Relaxed surfaces of Ti4N (Cmmm)

Miller indices refer to the conventional cell with roughly a = 7.0 Å, b = 7.0 Å, c = 3.0 Å. A slab's termination, or an adsorbate's site, needn't be the most stable one. Unless it was free, the lattice is the bulk crystal's, which may come from another functional.

A (201) slab with Cl added as an adsorbate (1 Cl, 4 N and 16 Ti atoms), relaxed in r2SCAN with the first 10 atoms held:
21
Lattice="5.7669 0 0 1.6055 5.5389 0 0 0 21.9674" pbc="T T F"
N 4.504 3.384 6.193
Ti 6.125 4.601 6.263
Ti 5.715 1.785 6.416
Ti 3.305 4.993 6.416
Ti 2.852 2.143 6.599
Ti 4.589 3.447 8.435
Ti 4.169 0.569 8.522
Ti 1.707 3.845 8.522
N 2.918 2.192 8.616
Ti 1.25 0.939 8.811
Ti 2.965 2.228 10.66
N 1.295 0.973 10.832
Ti 5.806 2.601 10.971
Ti 4.115 4.852 10.971
Ti 6.987 5.249 11.018
Ti 1.36 1.022 12.814
Ti 4.297 1.358 13.064
Ti 2.501 3.749 13.064
Ti 5.5 4.132 13.248
N 7.105 5.338 13.243
Cl 4.006 3.01 14.886

A (201) slab with Cl added as an adsorbate (1 Cl, 4 N and 16 Ti atoms), relaxed in r2SCAN with the first 10 atoms held:
21
Lattice="5.7669 0 0 1.6055 5.5389 0 0 0 21.9674" pbc="T T F"
N 4.504 3.384 6.193
Ti 6.125 4.601 6.263
Ti 5.715 1.785 6.416
Ti 3.305 4.993 6.416
Ti 2.852 2.143 6.599
Ti 4.589 3.447 8.435
Ti 4.169 0.569 8.522
Ti 1.707 3.845 8.522
N 2.918 2.192 8.616
Ti 1.25 0.939 8.811
Ti 2.972 2.226 10.662
N 1.294 0.974 10.861
Ti 5.827 2.606 10.935
Ti 4.111 4.864 10.927
Ti 6.994 5.267 11.007
Ti 1.35 1.009 12.868
Ti 4.26 1.357 13.085
Ti 2.467 3.713 13.076
Ti 5.46 4.122 13.116
N 7.081 5.328 13.258
Cl 2.605 1.964 14.839

A (201) slab with Cl added as an adsorbate (1 Cl, 8 N and 32 Ti atoms), relaxed in r2SCAN with the first 20 atoms held:
41
Lattice="-4.1613 5.5389 0 -7.3724 -5.5389 0 0 0 21.9674" pbc="T T F"
N -8.635 -2.155 6.193
N -2.868 -2.155 6.193
Ti -7.015 -0.938 6.263
Ti -1.248 -0.938 6.263
Ti -7.424 -3.754 6.416
Ti -9.834 -0.546 6.416
Ti -4.067 -0.546 6.416
Ti -5.818 1.785 6.416
Ti -4.521 -3.396 6.599
Ti -2.915 2.143 6.599
Ti -8.551 -2.091 8.435
Ti -2.784 -2.091 8.435
Ti -5.665 -1.694 8.522
Ti -7.365 0.569 8.522
Ti -1.598 0.569 8.522
Ti -4.06 3.845 8.522
N -4.454 -3.347 8.616
N -2.849 2.192 8.616
Ti -6.123 -4.6 8.811
Ti -4.517 0.939 8.811
Ti -2.798 2.231 10.649
Ti -4.407 -3.311 10.669
N -6.074 -4.563 10.841
N -4.468 0.976 10.844
Ti -7.329 -2.941 10.93
Ti -9.026 -0.681 10.93
Ti -3.253 -0.681 10.983
Ti -6.144 -0.284 11.02
Ti -0.376 -0.282 11.03
Ti -5.721 2.604 10.983
Ti -6.017 -4.52 12.84
Ti -4.386 1.037 12.845
Ti -1.491 1.401 13.043
Ti -3.23 3.716 13.043
Ti -4.881 -1.789 13.081
Ti -7.239 1.349 13.081
Ti -7.709 -1.459 13.181
N -6.07 -0.228 13.229
Ti -1.841 -1.383 13.275
N -0.253 -0.19 13.281
Cl -3.351 -2.518 14.886

A (201) slab with Cl added as an adsorbate (1 Cl, 8 N and 32 Ti atoms), relaxed in r2SCAN with the first 20 atoms held:
41
Lattice="-4.1613 5.5389 0 -7.3724 -5.5389 0 0 0 21.9674" pbc="T T F"
N -8.635 -2.155 6.193
N -2.868 -2.155 6.193
Ti -7.015 -0.938 6.263
Ti -1.248 -0.938 6.263
Ti -7.424 -3.754 6.416
Ti -9.834 -0.546 6.416
Ti -4.067 -0.546 6.416
Ti -5.818 1.785 6.416
Ti -4.521 -3.396 6.599
Ti -2.915 2.143 6.599
Ti -8.551 -2.091 8.435
Ti -2.784 -2.091 8.435
Ti -5.665 -1.694 8.522
Ti -7.365 0.569 8.522
Ti -1.598 0.569 8.522
Ti -4.06 3.845 8.522
N -4.454 -3.347 8.616
N -2.849 2.192 8.616
Ti -6.123 -4.6 8.811
Ti -4.517 0.939 8.811
Ti -2.795 2.229 10.648
Ti -8.565 2.225 10.669
N -6.074 -4.563 10.86
Ti -7.319 -2.934 10.944
Ti -9.03 -0.681 10.94
Ti -3.26 -0.673 10.935
N -4.47 0.976 10.854
Ti -5.706 2.607 10.942
Ti -6.141 -0.269 11.025
Ti -0.378 -0.273 11.009
Ti -10.196 1.001 12.875
Ti -4.383 1.035 12.864
Ti -1.511 1.389 13.033
Ti -3.268 3.701 13.026
Ti -4.89 -1.809 13.09
Ti -7.254 1.362 13.102
Ti -7.693 -1.432 13.165
Ti -1.894 -1.407 13.164
N -6.052 -0.209 13.261
N -0.291 -0.211 13.266
Cl -4.777 -3.579 14.833

A (201) slab (4 N and 16 Ti atoms), relaxed in RPBE:
20
Lattice="5.8283 0 0 1.6012 5.604 0 0 0 22.0365" pbc="T T F"
N 4.536 3.421 7.433
Ti 6.17 4.654 7.52
Ti 5.76 1.819 7.681
Ti 3.331 5.039 7.681
Ti 2.875 2.169 7.858
Ti 4.624 3.488 9.705
Ti 4.205 0.579 9.79
Ti 1.712 3.884 9.79
N 2.939 2.217 9.895
Ti 1.258 0.949 10.086
Ti 2.98 2.248 11.951
N 1.299 0.98 12.142
Ti 5.861 2.618 12.246
Ti 4.127 4.916 12.246
Ti 7.043 5.312 12.332
Ti 1.362 1.028 14.178
Ti 4.306 1.377 14.356
Ti 2.507 3.762 14.356
Ti 5.497 4.147 14.516
N 7.131 5.379 14.603

A (201) slab with H added as an adsorbate (1 H, 4 N and 16 Ti atoms), relaxed in RPBE with the first 10 atoms held:
21
Lattice="5.8283 0 0 1.6012 5.604 0 0 0 22.0365" pbc="T T F"
N 4.536 3.421 6.183
Ti 6.17 4.654 6.27
Ti 5.76 1.819 6.431
Ti 3.331 5.039 6.431
Ti 2.875 2.169 6.608
Ti 4.205 0.579 8.54
Ti 4.624 3.488 8.455
Ti 1.712 3.884 8.54
N 2.939 2.217 8.645
Ti 1.258 0.949 8.836
Ti 2.984 2.251 10.707
N 1.298 0.979 10.891
Ti 5.86 2.621 10.994
Ti 4.131 4.914 10.994
Ti 7.039 5.309 11.064
Ti 1.356 1.023 12.913
Ti 4.332 1.406 13.142
Ti 2.542 3.779 13.142
Ti 5.485 4.137 13.28
N 7.123 5.373 13.321
H 4.055 3.059 14.215

A (201) slab with H added as an adsorbate (1 H, 4 N and 16 Ti atoms), relaxed in RPBE with the first 10 atoms held:
21
Lattice="5.8283 0 0 1.6012 5.604 0 0 0 22.0365" pbc="T T F"
N 4.536 3.421 6.183
Ti 6.17 4.654 6.27
Ti 5.76 1.819 6.431
Ti 3.331 5.039 6.431
Ti 2.875 2.169 6.608
Ti 4.205 0.579 8.54
Ti 4.624 3.488 8.455
Ti 1.712 3.884 8.54
N 2.939 2.217 8.645
Ti 1.258 0.949 8.836
Ti 2.986 2.252 10.694
N 1.3 0.981 10.908
Ti 5.868 2.62 10.994
Ti 4.131 4.922 10.994
Ti 7.048 5.316 11.074
Ti 1.378 1.04 12.954
Ti 4.28 1.369 13.135
Ti 2.493 3.739 13.135
Ti 5.503 4.151 13.248
N 7.14 5.386 13.342
H 2.673 2.016 14.111

A (201) slab with OH added as an adsorbate (1 H, 4 N, 1 O and 16 Ti atoms), relaxed in RPBE with the first 10 atoms held:
22
Lattice="5.8283 0 0 1.6012 5.604 0 0 0 22.0365" pbc="T T F"
N 4.536 3.421 6.183
Ti 6.17 4.654 6.27
Ti 5.76 1.819 6.431
Ti 3.331 5.039 6.431
Ti 2.875 2.169 6.608
Ti 4.205 0.579 8.54
Ti 4.624 3.488 8.455
Ti 1.712 3.884 8.54
N 2.939 2.217 8.645
Ti 1.258 0.949 8.836
Ti 2.981 2.249 10.71
N 1.297 0.979 10.875
Ti 5.853 2.626 11.02
Ti 4.132 4.907 11.019
Ti 7.038 5.309 11.062
Ti 1.363 1.029 12.884
Ti 4.338 1.389 13.147
Ti 2.526 3.79 13.148
Ti 5.52 4.165 13.319
N 7.149 5.394 13.302
O 4.083 3.081 14.398
H 3.963 2.99 15.357

A (201) slab with OH added as an adsorbate (1 H, 4 N, 1 O and 16 Ti atoms), relaxed in RPBE with the first 10 atoms held:
22
Lattice="5.8283 0 0 1.6012 5.604 0 0 0 22.0365" pbc="T T F"
N 4.536 3.421 6.183
Ti 6.17 4.654 6.27
Ti 5.76 1.819 6.431
Ti 3.331 5.039 6.431
Ti 2.875 2.169 6.608
Ti 4.205 0.579 8.54
Ti 4.624 3.488 8.455
Ti 1.712 3.884 8.54
N 2.939 2.217 8.645
Ti 1.258 0.949 8.836
Ti 2.989 2.253 10.708
N 1.293 0.976 10.909
Ti 5.87 2.616 10.972
Ti 4.128 4.926 10.974
Ti 7.045 5.314 11.049
Ti 1.348 1.016 12.95
Ti 4.264 1.311 13.158
Ti 2.433 3.739 13.158
Ti 5.483 4.135 13.154
N 7.122 5.371 13.307
O 2.661 2.007 14.347
H 2.581 1.948 15.311

A (201) slab with H added as an adsorbate (1 H, 8 N and 32 Ti atoms), relaxed in r2SCAN with the first 20 atoms held:
41
Lattice="-4.1613 5.5389 0 -7.3724 -5.5389 0 0 0 21.9674" pbc="T T F"
N -8.635 -2.155 6.193
N -2.868 -2.155 6.193
Ti -7.015 -0.938 6.263
Ti -1.248 -0.938 6.263
Ti -7.424 -3.754 6.416
Ti -9.834 -0.546 6.416
Ti -4.067 -0.546 6.416
Ti -5.818 1.785 6.416
Ti -4.521 -3.396 6.599
Ti -2.915 2.143 6.599
Ti -8.551 -2.091 8.435
Ti -2.784 -2.091 8.435
Ti -5.665 -1.694 8.522
Ti -7.365 0.569 8.522
Ti -1.598 0.569 8.522
Ti -4.06 3.845 8.522
N -4.454 -3.347 8.616
N -2.849 2.192 8.616
Ti -6.123 -4.6 8.811
Ti -4.517 0.939 8.811
Ti -4.404 -3.309 10.667
Ti -2.797 2.231 10.653
N -4.47 0.974 10.85
N -6.071 -4.561 10.852
Ti -7.33 -2.941 10.941
Ti -9.027 -0.682 10.941
Ti -3.252 -0.673 10.943
Ti -5.713 2.603 10.943
Ti -6.141 -0.281 11.017
Ti -0.373 -0.28 11.03
Ti -6.013 -4.517 12.861
Ti -4.398 1.028 12.858
Ti -1.506 1.376 13.049
Ti -3.259 3.71 13.049
Ti -4.819 -1.797 13.086
Ti -7.229 1.41 13.086
Ti -7.694 -1.448 13.198
Ti -1.903 -1.43 13.215
N -6.069 -0.227 13.231
N -0.281 -0.211 13.279
H -3.318 -2.493 14.147

A (201) slab with H added as an adsorbate (1 H, 8 N and 32 Ti atoms), relaxed in r2SCAN with the first 20 atoms held:
41
Lattice="-4.1613 5.5389 0 -7.3724 -5.5389 0 0 0 21.9674" pbc="T T F"
N -8.635 -2.155 6.193
N -2.868 -2.155 6.193
Ti -7.015 -0.938 6.263
Ti -1.248 -0.938 6.263
Ti -7.424 -3.754 6.416
Ti -9.834 -0.546 6.416
Ti -4.067 -0.546 6.416
Ti -5.818 1.785 6.416
Ti -4.521 -3.396 6.599
Ti -2.915 2.143 6.599
Ti -8.551 -2.091 8.435
Ti -2.784 -2.091 8.435
Ti -5.665 -1.694 8.522
Ti -7.365 0.569 8.522
Ti -1.598 0.569 8.522
Ti -4.06 3.845 8.522
N -4.454 -3.347 8.616
N -2.849 2.192 8.616
Ti -6.123 -4.6 8.811
Ti -4.517 0.939 8.811
Ti -4.406 -3.31 10.652
Ti -2.796 2.232 10.657
N -6.074 -4.563 10.854
Ti -7.32 -2.939 10.934
Ti -9.022 -0.674 10.934
N -4.468 0.976 10.864
Ti -3.257 -0.675 10.953
Ti -6.137 -0.278 11.029
Ti -0.37 -0.278 11.024
Ti -5.716 2.598 10.953
Ti -5.991 -4.501 12.88
Ti -4.403 1.025 12.878
Ti -1.49 1.388 13.05
Ti -3.243 3.721 13.05
Ti -4.881 -1.851 13.069
Ti -7.298 1.366 13.069
Ti -7.691 -1.446 13.188
Ti -1.885 -1.416 13.198
N -6.062 -0.222 13.259
N -0.273 -0.205 13.271
H -4.721 -3.547 14.048

A (201) slab with N added as an adsorbate (9 N and 32 Ti atoms), relaxed in r2SCAN with the first 20 atoms held:
41
Lattice="-4.1613 5.5389 0 -7.3724 -5.5389 0 0 0 21.9674" pbc="T T F"
N -8.635 -2.155 6.193
N -2.868 -2.155 6.193
Ti -7.015 -0.938 6.263
Ti -1.248 -0.938 6.263
Ti -7.424 -3.754 6.416
Ti -9.834 -0.546 6.416
Ti -4.067 -0.546 6.416
Ti -5.818 1.785 6.416
Ti -4.521 -3.396 6.599
Ti -2.915 2.143 6.599
Ti -8.551 -2.091 8.435
Ti -2.784 -2.091 8.435
Ti -5.665 -1.694 8.522
Ti -7.365 0.569 8.522
Ti -1.598 0.569 8.522
Ti -4.06 3.845 8.522
N -4.454 -3.347 8.616
N -2.849 2.192 8.616
Ti -6.123 -4.6 8.811
Ti -4.517 0.939 8.811
Ti -4.468 -3.236 10.665
Ti -2.842 2.299 10.658
Ti -7.385 -3.002 10.915
Ti -8.942 -0.643 10.946
N -10.226 0.968 10.859
N -4.453 0.969 10.861
Ti -5.765 2.545 10.895
Ti -3.174 -0.644 11.012
Ti -6.074 -0.365 11.011
Ti -4.427 5.15 11.025
Ti -6.033 -4.475 12.881
Ti -4.47 1.071 12.892
Ti -1.6 1.097 13.029
Ti -7.302 1.252 12.972
Ti -4.629 -1.719 13.134
Ti -2.999 3.709 13.085
Ti -7.541 -1.607 13.181
N -6.011 -0.274 13.233
N -3.101 -0.339 13.243
Ti -5.812 3.875 13.258
N -4.324 5.228 13.269

A (201) slab (8 N and 32 Ti atoms), relaxed in r2SCAN with the first 20 atoms held:
40
Lattice="-4.1613 5.5389 0 -7.3724 -5.5389 0 0 0 21.9674" pbc="T T F"
N -8.635 -2.155 6.193
N -2.868 -2.155 6.193
Ti -7.015 -0.938 6.263
Ti -1.248 -0.938 6.263
Ti -7.424 -3.754 6.416
Ti -9.834 -0.546 6.416
Ti -4.067 -0.546 6.416
Ti -5.818 1.785 6.416
Ti -4.521 -3.396 6.599
Ti -2.915 2.143 6.599
Ti -8.551 -2.091 8.435
Ti -2.784 -2.091 8.435
Ti -5.665 -1.694 8.522
Ti -7.365 0.569 8.522
Ti -1.598 0.569 8.522
Ti -4.06 3.845 8.522
N -4.454 -3.347 8.616
N -2.849 2.192 8.616
Ti -6.123 -4.6 8.811
Ti -4.517 0.939 8.811
Ti -4.405 -3.308 10.657
Ti -2.799 2.231 10.657
Ti -7.322 -2.939 10.945
Ti -9.023 -0.677 10.944
Ti -3.256 -0.677 10.945
N -10.232 0.976 10.853
N -4.467 0.977 10.852
Ti -5.717 2.6 10.942
Ti -6.137 -0.278 11.031
Ti -0.371 -0.277 11.032
Ti -10.165 1.024 12.87
Ti -4.401 1.025 12.868
Ti -4.854 -1.824 13.056
Ti -7.263 1.388 13.054
Ti -1.496 1.386 13.054
Ti -3.249 3.716 13.057
Ti -7.674 -1.431 13.204
Ti -6.067 4.105 13.205
N -6.054 -0.215 13.274
N -0.287 -0.214 13.274

A (201) slab with Ti8 beyond the crystal's formula (4 N and 24 Ti atoms), relaxed in r2SCAN:
28
Lattice="5.7669 0 0 1.6055 5.5389 0 0 0 26.5305" pbc="T T F"
Ti 6.182 4.645 7.543
Ti 5.75 1.756 7.693
Ti 3.287 5.034 7.693
Ti 2.772 2.082 7.855
Ti 4.574 3.436 9.665
Ti 4.151 0.562 9.785
Ti 1.696 3.83 9.785
N 2.912 2.188 9.873
Ti 1.251 0.94 10.067
Ti 2.966 2.228 11.914
N 1.317 0.989 12.138
Ti 5.837 2.622 12.142
Ti 4.144 4.876 12.142
Ti 7.035 5.285 12.329
Ti 1.393 1.047 14.201
Ti 4.285 1.456 14.388
Ti 2.592 3.71 14.388
N 7.112 5.343 14.392
Ti 5.463 4.104 14.617
Ti 7.177 5.392 16.464
Ti 2.672 0.231 16.745
Ti 0.966 2.502 16.745
N 5.516 4.144 16.658
Ti 3.854 2.896 16.865
Ti 5.656 4.25 18.675
Ti 5.141 1.298 18.838
Ti 2.678 4.577 18.838
Ti 2.246 1.687 18.987

A (201) slab with Ti8 beyond the crystal's formula (8 N and 40 Ti atoms), relaxed in r2SCAN:
48
Lattice="6.9279 0 0 0 9.2213 0 0 0 24.249" pbc="T T F"
N 3.464 8.213 7.432
Ti 3.464 6.193 7.503
Ti 0 1.48 7.571
Ti 2.064 3.571 7.661
Ti 4.864 3.571 7.661
Ti 1.457 8.201 7.679
Ti 5.47 8.201 7.679
Ti 0 5.764 7.842
Ti 3.464 1.039 7.866
Ti 0 3.506 9.625
Ti 3.464 8.108 9.68
Ti 1.41 0.962 9.824
Ti 5.518 0.962 9.824
Ti 2.043 5.566 9.771
Ti 4.885 5.566 9.771
N 3.464 0.964 9.884
N 0 5.584 9.859
Ti 3.464 3.045 10.059
Ti 0 7.662 10.077
Ti 3.464 0.891 11.933
Ti 0 5.508 11.898
Ti 1.411 2.963 12.124
N 3.464 2.963 12.124
Ti 5.517 2.963 12.124
N 0 7.573 12.124
Ti 2.06 7.573 12.124
Ti 4.868 7.573 12.124
Ti 3.464 5.035 12.316
Ti 0 0.418 12.351
Ti 3.464 2.881 14.19
Ti 0 7.484 14.172
N 0 0.341 14.39
Ti 1.41 4.964 14.425
N 3.464 4.961 14.365
Ti 5.518 4.964 14.425
Ti 2.043 0.359 14.478
Ti 4.885 0.359 14.478
Ti 0 2.42 14.624
Ti 3.464 7.039 14.569
Ti 0 0.161 16.407
Ti 3.464 4.886 16.383
Ti 2.064 2.354 16.588
Ti 4.864 2.354 16.588
Ti 1.457 6.946 16.57
Ti 5.47 6.946 16.57
Ti 0 4.445 16.678
Ti 3.464 8.954 16.746
N 3.464 6.934 16.817

A (201) slab with Ti16 beyond the crystal's formula (6 N and 40 Ti atoms), relaxed in r2SCAN:
46
Lattice="5.7669 0 0 -2.5558 11.0777 0 0 0 24.249" pbc="T T F"
N 4.566 3.25 7.498
Ti 2.295 9.853 7.547
Ti -0.059 1.568 7.614
Ti 0.535 4.317 7.561
Ti 1.502 7.06 7.61
Ti 3.457 4.931 7.785
Ti -0.719 10.413 7.837
Ti 2.835 2.153 7.877
Ti -1.482 7.67 7.918
Ti 0.695 8.76 9.622
Ti 4.132 0.393 9.737
Ti 4.72 3.233 9.721
Ti -0.055 6.012 9.726
N 2.964 2.115 9.886
Ti 1.799 3.836 9.922
Ti 3.506 9.329 9.929
Ti 1.19 1.042 10.061
Ti 2.751 6.523 10.056
Ti 3.106 2.061 11.928
Ti -1.071 7.597 12.008
Ti -0.102 10.346 12.018
N 1.317 0.99 12.124
Ti 4.037 4.822 12.082
N 2.923 6.529 12.124
Ti 0.181 2.712 12.231
Ti 1.15 5.46 12.241
Ti 1.809 8.235 12.166
Ti 2.74 10.996 12.321
Ti 1.445 0.937 14.188
Ti 3.095 6.534 14.193
Ti 2.34 3.728 14.32
Ti -1.72 9.222 14.327
N 2.882 10.942 14.363
Ti 4.27 1.587 14.512
Ti 0.134 7.045 14.523
Ti 1.126 9.825 14.528
Ti -0.616 4.298 14.627
Ti 1.561 5.387 16.331
Ti 0.799 2.644 16.412
Ti 3.011 10.904 16.372
Ti 2.389 8.127 16.464
Ti 2.694 0.411 16.635
Ti 4.344 5.997 16.639
Ti 3.551 3.204 16.702
Ti -0.456 8.74 16.688
N 1.28 9.807 16.751

A (201) slab with Ti24 beyond the crystal's formula (6 N and 48 Ti atoms), relaxed in r2SCAN:
54
Lattice="5.7669 0 0 2.5558 11.0777 0 0 0 26.5305" pbc="T T F"
Ti 3.225 6.897 7.546
Ti 4.842 1.391 7.558
Ti 4.135 4.157 7.616
Ti 2.427 9.696 7.622
Ti 1.837 0.632 7.847
Ti 1.112 3.481 7.871
Ti 5.983 6.278 7.868
Ti 5.204 9.01 7.959
Ti 3.165 2.457 9.697
Ti 2.514 5.236 9.721
Ti 7.399 7.972 9.655
Ti 6.644 10.759 9.718
N 1.372 3.505 9.88
Ti 6.019 1.768 9.956
Ti 4.447 7.326 9.95
Ti 5.357 4.555 10.084
Ti 3.681 10.131 10.08
Ti 1.522 3.561 11.93
Ti 2.457 0.778 12.046
Ti 5.697 9.088 11.999
N 5.504 4.601 12.143
Ti 6.617 6.346 12.055
N 3.909 10.124 12.143
Ti 4.357 2.873 12.218
Ti 2.782 8.409 12.201
Ti 5.33 0.103 12.325
Ti 3.71 5.646 12.323
Ti 5.654 4.643 14.205
Ti 4.063 10.178 14.207
Ti 0.86 1.872 14.313
Ti 4.991 7.414 14.33
N 5.48 0.145 14.387
N 3.863 5.7 14.387
Ti 2.76 3.968 14.484
Ti 2.076 6.736 14.531
Ti 6.922 9.477 14.476
Ti 3.695 1.185 14.601
Ti 5.627 0.191 16.447
Ti 4.092 5.692 16.45
Ti 4.965 2.978 16.574
Ti 3.326 8.497 16.58
N 3.845 1.241 16.651
Ti 2.052 2.289 16.834
Ti 6.896 5.065 16.812
Ti 5.259 10.588 16.81
Ti 6.141 7.851 16.875
Ti 2.569 6.814 18.572
Ti 4.105 1.265 18.66
Ti 3.38 4.114 18.684
Ti 7.556 9.545 18.663
Ti 1.082 0.589 18.915
Ti 5.346 6.127 18.908
Ti 6.142 3.355 18.972
Ti 4.547 8.927 18.985

A (201) slab with Ti16 beyond the crystal's formula (2 N and 24 Ti atoms), relaxed in r2SCAN:
26
Lattice="5.7669 0 0 1.6055 5.5389 0 0 0 26.5305" pbc="T T F"
Ti 6.266 4.708 7.59
Ti 5.746 1.825 7.795
Ti 3.352 5.011 7.795
Ti 2.835 2.13 7.982
Ti 4.735 3.557 9.634
Ti 4.215 0.683 9.808
Ti 1.83 3.858 9.808
Ti 1.252 0.94 10.071
Ti 2.968 2.23 12.011
N 1.342 1.008 12.146
Ti 5.855 2.621 12.142
Ti 4.148 4.893 12.142
Ti 7.048 5.295 12.313
Ti 1.38 1.037 14.217
Ti 4.281 1.439 14.388
Ti 2.573 3.711 14.388
N 7.087 5.324 14.384
Ti 5.46 4.102 14.52
Ti 7.176 5.392 16.46
Ti 2.608 0.11 16.723
Ti 0.831 2.474 16.723
Ti 3.693 2.775 16.897
Ti 5.593 4.202 18.548
Ti 5.076 1.321 18.736
Ti 2.682 4.507 18.736
Ti 2.162 1.624 18.941
